Relaxed structures: P42/mnm MgF2(100) on F-43m ZnSe(100)

7 cells of MgF2(100) on 6 of ZnSe(100), with [01-1] along [001]; the film is strained by +3.3% and −4.7% in the plane and +0.5% along its normal. The learned potential PET-MAD placed the film on the substrate, for up to three pairs of terminations. DFT then relaxed up to 6 Å on each side of the interface, with the rest of the substrate held and the rest of the film rigid, and the same atoms of each slab alone.

The strained slab of P42/mnm MgF2(100) alone (112 F and 56 Mg atoms), relaxed in r2SCAN+rVV10:
168
Lattice="3.9914 3.9914 0 -11.9743 11.9743 0 0 0 32" pbc="T T F"
F -0.597 1.218 6.895
F -1.166 4.069 6.895
F -1.736 6.92 6.895
F -6.867 8.631 6.894
F -2.305 9.771 6.895
F -7.436 11.482 6.894
F -8.009 14.333 6.895
Mg -0.277 2.768 7.896
Mg -0.847 5.619 7.896
Mg -5.978 7.33 7.896
Mg -1.417 8.47 7.896
Mg -6.548 10.181 7.896
Mg -11.681 11.891 7.896
Mg -7.119 13.032 7.895
F 1.076 1.573 8.745
F 0.505 4.424 8.744
F -4.626 6.135 8.745
F -0.064 7.275 8.745
F -5.196 8.986 8.744
F -10.328 10.697 8.744
F -5.767 11.837 8.744
F -1.547 2.405 9.336
F 3.014 3.545 9.335
F -2.118 5.256 9.335
F -2.688 8.107 9.335
F -7.82 9.817 9.334
F -3.259 10.957 9.335
F -8.39 12.668 9.335
Mg -2.787 3.623 10.22
Mg 1.774 4.763 10.22
Mg -3.357 6.474 10.22
Mg -3.927 9.325 10.22
Mg -9.059 11.035 10.22
Mg -4.498 12.176 10.22
Mg -9.629 13.886 10.22
F 1.123 3.132 11.127
F -4.008 4.843 11.128
F 0.554 5.983 11.128
F -4.578 7.694 11.128
F -5.148 10.545 11.128
F -10.28 12.256 11.128
F -5.719 13.396 11.128
F -0.867 1.136 11.633
F -1.437 3.987 11.633
F -2.007 6.838 11.633
F -7.139 8.549 11.633
F -2.577 9.689 11.633
F -7.71 11.399 11.634
F -8.28 14.25 11.633
Mg -0.226 2.765 12.545
Mg -0.797 5.617 12.545
Mg -5.929 7.327 12.545
Mg -1.367 8.468 12.545
Mg -6.499 10.178 12.545
Mg -11.631 11.889 12.545
Mg -7.069 13.029 12.545
F 0.974 1.54 13.463
F 0.403 4.391 13.463
F -4.728 6.102 13.463
F -0.167 7.242 13.463
F -5.299 8.953 13.463
F -10.43 10.663 13.463
F -5.869 11.804 13.463
F -1.592 2.395 13.931
F 2.969 3.535 13.931
F -2.162 5.246 13.931
F -2.733 8.097 13.931
F -7.864 9.808 13.931
F -3.303 10.948 13.931
F -8.435 12.659 13.931
Mg -2.792 3.62 14.849
Mg 1.77 4.761 14.849
Mg -3.362 6.471 14.849
Mg -3.932 9.322 14.849
Mg -9.064 11.033 14.849
Mg -4.503 12.173 14.849
Mg -9.634 13.884 14.849
F 1.14 3.134 15.768
F -3.991 4.845 15.768
F 0.57 5.985 15.768
F -4.562 7.696 15.768
F -5.132 10.546 15.768
F -10.264 12.257 15.768
F -5.702 13.398 15.768
F -0.858 1.139 16.237
F -1.428 3.99 16.237
F -1.998 6.841 16.237
F -7.13 8.552 16.237
F -2.568 9.692 16.237
F -7.7 11.403 16.237
F -8.27 14.254 16.237
Mg -0.226 2.765 17.154
Mg -0.797 5.617 17.154
Mg -5.929 7.327 17.154
Mg -1.367 8.468 17.154
Mg -6.499 10.178 17.154
Mg -11.631 11.889 17.154
Mg -7.069 13.029 17.154
F 0.974 1.54 18.072
F 0.403 4.391 18.072
F -4.728 6.102 18.072
F -0.167 7.242 18.072
F -5.299 8.953 18.072
F -10.43 10.663 18.072
F -5.869 11.804 18.072
F -1.592 2.395 18.54
F 2.969 3.535 18.54
F -2.162 5.246 18.54
F -2.733 8.097 18.54
F -7.864 9.808 18.54
F -3.303 10.948 18.54
F -8.435 12.659 18.54
Mg -2.792 3.62 19.458
Mg 1.77 4.761 19.458
Mg -3.362 6.471 19.458
Mg -3.932 9.322 19.458
Mg -9.064 11.033 19.458
Mg -4.503 12.173 19.458
Mg -9.634 13.884 19.458
F 1.134 3.131 20.376
F -3.997 4.841 20.376
F 0.564 5.982 20.376
F -4.568 7.692 20.376
F -5.138 10.543 20.376
F -10.27 12.254 20.376
F -5.708 13.394 20.376
F -0.871 1.135 20.87
F -1.441 3.986 20.87
F -2.011 6.837 20.87
F -7.143 8.547 20.87
F -2.582 9.688 20.87
F -7.713 11.399 20.87
F -8.284 14.249 20.87
Mg -0.223 2.764 21.775
Mg -0.793 5.615 21.775
Mg -5.925 7.326 21.775
Mg -1.363 8.466 21.775
Mg -6.495 10.177 21.775
Mg -11.627 11.887 21.775
Mg -7.065 13.028 21.775
F 1.012 1.546 22.67
F 0.442 4.397 22.67
F -4.69 6.108 22.67
F -0.128 7.248 22.67
F -5.26 8.959 22.67
F -10.392 10.669 22.67
F -5.83 11.81 22.67
F -1.492 2.428 23.255
F 3.07 3.568 23.255
F -2.062 5.279 23.255
F -2.632 8.13 23.255
F -7.764 9.84 23.255
F -3.202 10.981 23.255
F -8.334 12.691 23.255
Mg -2.844 3.623 24.103
Mg 1.718 4.764 24.103
Mg -3.414 6.474 24.103
Mg -3.984 9.325 24.103
Mg -9.116 11.036 24.103
Mg -4.554 12.176 24.103
Mg -9.686 13.887 24.103
F 1.417 3.216 25.127
F -3.715 4.927 25.127
F 0.846 6.068 25.127
F -4.285 7.778 25.127
F -9.417 9.489 25.127
F -4.856 10.629 25.127
F -9.987 12.34 25.127

The interface (112 F, 56 Mg, 42 Se and 42 Zn atoms), relaxed in r2SCAN+rVV10:
252
Lattice="3.9914 3.9914 0 -11.9743 11.9743 0 0 0 51.84" pbc="T T F"
Se -0.01 1.993 6.537
Se -4.001 5.985 6.537
Se -7.993 9.976 6.537
Zn -0.003 0.492 8.263
Zn 0 3.499 8.26
Zn -3.995 4.484 8.263
Zn -3.992 7.491 8.26
Zn -7.986 8.475 8.263
Zn -7.983 11.482 8.26
Se -1.997 3.993 9.581
Se 1.991 3.994 9.583
Se -5.989 7.984 9.581
Se -2.001 7.985 9.583
Se -9.98 11.976 9.581
Se -5.992 11.976 9.583
Zn -1.974 5.989 11.01
Zn 1.976 5.99 11.012
Zn -5.965 9.981 11.01
Zn -2.016 9.982 11.012
Zn -9.957 13.972 11.01
Zn -6.007 13.973 11.012
Se 0 1.996 12.417
Se -3.991 5.987 12.417
Se 0 5.987 12.417
Se -7.983 9.979 12.417
Se -3.991 9.979 12.417
Se -7.983 13.97 12.417
Zn 0 0 13.828
Zn -3.991 3.991 13.828
Zn 0 3.991 13.828
Zn -7.983 7.983 13.828
Zn -3.991 7.983 13.828
Zn -7.983 11.974 13.828
Se -1.996 3.991 15.239
Se 1.996 3.991 15.239
Se -5.987 7.983 15.239
Se -1.996 7.983 15.239
Se -9.979 11.974 15.239
Se -5.987 11.974 15.239
Zn -1.996 1.996 16.651
Zn 1.996 1.996 16.651
Zn -5.987 5.987 16.651
Zn -1.996 5.987 16.651
Zn -9.979 9.979 16.651
Zn -5.987 9.979 16.651
Se 0 1.996 18.062
Se -3.991 5.987 18.062
Se 0 5.987 18.062
Se -7.983 9.979 18.062
Se -3.991 9.979 18.062
Se -7.983 13.97 18.062
Zn 0 0 19.473
Zn -3.991 3.991 19.473
Zn 0 3.991 19.473
Zn -7.983 7.983 19.473
Zn -3.991 7.983 19.473
Zn -7.983 11.974 19.473
Se -1.979 4.041 20.834
Se 2.011 3.966 20.844
Se -6.024 8.005 20.903
Se -2.007 7.995 20.86
Se -9.97 11.929 20.927
Se -5.989 11.967 20.932
Zn -1.976 2.018 22.145
Zn 1.996 1.999 22.261
Zn -1.978 6.026 22.293
Zn -2.099 9.971 22.289
Zn -9.911 9.933 22.383
Zn -6.026 9.976 22.362
Se -0.035 2.094 23.619
Se -4.038 5.909 23.555
Se 0.115 5.957 23.59
Se -8.012 13.965 23.746
Se -4.066 9.875 23.8
Se -7.964 9.973 23.924
Zn -11.741 12.091 24.862
Zn -3.516 3.886 24.954
Zn -0.128 4.033 25.145
Zn -4.199 7.757 25.102
Zn -7.667 7.846 25.221
Zn -8.385 12.051 25.215
Se -1.946 4.989 26.245
F 1.186 3.366 26.451
Se -5.915 7.006 26.589
Se -10.273 12.068 26.683
F -2.951 7.977 26.82
F -0.166 7.063 26.936
F -8.533 8.829 26.901
F -7.427 12.998 27.017
F -5.476 9.96 27.1
F -1.271 1.964 27.19
Mg 0.296 2.637 28.015
Mg -2.518 3.201 28.022
Mg -1.446 7.842 28.092
Mg -4.279 8.673 28.081
Mg -6.952 9.052 28.078
Mg -5.883 13.52 28.085
Mg -8.748 13.923 28.12
F 1.995 3.184 28.923
F -3.785 4.414 29.038
F -8.258 10.205 28.993
F -0.872 3.795 29.061
F -2.625 9.042 29.08
F -7.197 14.566 29.128
F 0.015 1.237 29.43
F 1.062 5.813 29.395
F -1.763 6.414 29.397
F -4.538 7.026 29.395
F -7.518 7.574 29.396
F -5.524 9.369 29.421
F -6.275 12.09 29.416
F -9.163 12.661 29.512
Mg 2.329 4.67 30.325
Mg -0.533 5.232 30.38
Mg -3.378 5.819 30.373
Mg -6.186 6.476 30.374
Mg -7.9 11.523 30.432
Mg -10.795 12.051 30.447
Mg -5.065 10.947 30.466
F 0.729 4.049 31.304
F -2.146 4.646 31.334
F -4.995 5.246 31.339
F -9.534 10.896 31.347
F -8.45 15.466 31.329
F -3.782 9.841 31.404
F -6.702 10.42 31.438
F -1.281 2.069 31.753
F -0.142 6.629 31.768
F -2.989 7.207 31.771
F -5.832 7.813 31.773
F -4.692 12.367 31.773
F -7.544 12.934 31.769
F -10.408 13.451 31.801
Mg 0.347 2.695 32.719
Mg -2.504 3.265 32.719
Mg -1.363 7.827 32.719
Mg -4.215 8.397 32.719
Mg -7.066 8.967 32.719
Mg -5.925 13.529 32.719
Mg -8.776 14.099 32.719
F 1.973 3.325 33.637
F -0.878 3.895 33.637
F -3.729 4.465 33.637
F -2.589 9.027 33.637
F -5.44 9.597 33.637
F -8.291 10.168 33.637
F -7.151 14.729 33.637
F -0.023 1.329 34.105
F 1.117 5.891 34.105
F -1.734 6.461 34.105
F -4.585 7.031 34.105
F -7.436 7.602 34.105
F -6.296 12.163 34.105
F -9.147 12.733 34.105
Mg 2.342 4.691 35.023
Mg -0.509 5.261 35.023
Mg -3.36 5.832 35.023
Mg -6.211 6.402 35.023
Mg -5.07 10.964 35.023
Mg -7.921 11.534 35.023
Mg -10.772 12.104 35.023
F 0.715 4.062 35.941
F -2.136 4.632 35.941
F -4.987 5.202 35.941
F -3.846 9.764 35.941
F -6.697 10.334 35.941
F -9.548 10.905 35.941
F -8.408 15.466 35.941
F -1.279 2.064 36.411
F -0.139 6.626 36.411
F -2.99 7.196 36.411
F -5.841 7.766 36.411
F -4.7 12.328 36.411
F -7.551 12.898 36.411
F -10.402 13.468 36.411
Mg 0.347 2.695 37.328
Mg -2.504 3.265 37.328
Mg -1.363 7.827 37.328
Mg -4.215 8.397 37.328
Mg -7.066 8.967 37.328
Mg -5.925 13.529 37.328
Mg -8.776 14.099 37.328
F 1.973 3.325 38.246
F -0.878 3.895 38.246
F -3.729 4.465 38.246
F -2.589 9.027 38.246
F -5.44 9.597 38.246
F -8.291 10.168 38.246
F -7.151 14.729 38.246
F -0.023 1.329 38.714
F 1.117 5.891 38.714
F -1.734 6.461 38.714
F -4.585 7.031 38.714
F -7.436 7.602 38.714
F -6.296 12.163 38.714
F -9.147 12.733 38.714
Mg 2.342 4.691 39.631
Mg -0.509 5.261 39.631
Mg -3.36 5.832 39.631
Mg -6.211 6.402 39.631
Mg -5.07 10.964 39.631
Mg -7.921 11.534 39.631
Mg -10.772 12.104 39.631
F 0.712 4.056 40.55
F -2.139 4.626 40.55
F -4.99 5.197 40.55
F -3.849 9.758 40.55
F -6.7 10.328 40.55
F -9.551 10.899 40.55
F -8.411 15.46 40.55
F -1.284 2.051 41.044
F -0.143 6.612 41.044
F -2.994 7.183 41.044
F -5.845 7.753 41.044
F -4.705 12.314 41.044
F -7.556 12.885 41.044
F -10.407 13.455 41.044
Mg 0.346 2.699 41.949
Mg -2.505 3.269 41.949
Mg -1.365 7.831 41.949
Mg -4.216 8.401 41.949
Mg -7.067 8.971 41.949
Mg -5.926 13.533 41.949
Mg -8.777 14.103 41.949
F 1.979 3.364 42.844
F -0.872 3.934 42.844
F -3.723 4.504 42.844
F -2.583 9.066 42.844
F -5.434 9.636 42.844
F -8.285 10.206 42.844
F -7.145 14.768 42.844
F 0.009 1.43 43.429
F 1.15 5.992 43.429
F -1.702 6.562 43.429
F -4.553 7.132 43.429
F -7.404 7.702 43.429
F -6.263 12.264 43.429
F -9.114 12.834 43.429
Mg 2.345 4.64 44.277
Mg -0.506 5.21 44.277
Mg -3.357 5.78 44.277
Mg -6.208 6.35 44.277
Mg -5.067 10.912 44.277
Mg -7.918 11.482 44.277
Mg -10.769 12.052 44.277
F 3.649 3.768 45.301
F 0.798 4.338 45.301
F -2.053 4.909 45.301
F -4.904 5.479 45.301
F -3.763 10.04 45.301
F -6.614 10.611 45.301
F -9.466 11.181 45.301
